Relaxed crystal structures

Sc3Ir2 (I4/mcm), relaxed in r2SCAN:
{"group": "I4/mcm", "cell": {"a": 10.471, "c": 23.774}, "sites": [["Sc", "32m", 0.2081, 0.069, 0.0711], ["Sc", "32m", 0.0756, 0.2133, 0.195], ["Sc", "8h", 0.3372, 0.8372, 0], ["Sc", "8g", 0, 0.5, 0.1154], ["Sc", "4b", 0, 0.5, 0.25], ["Ir", "16l", 0.3174, 0.8174, 0.1072], ["Ir", "16l", 0.1566, 0.6566, 0.187], ["Ir", "8h", 0.0913, 0.5913, 0], ["Ir", "8f", 0, 0, 0.1314], ["Ir", "4c", 0, 0, 0], ["Ir", "4a", 0, 0, 0.25]]}
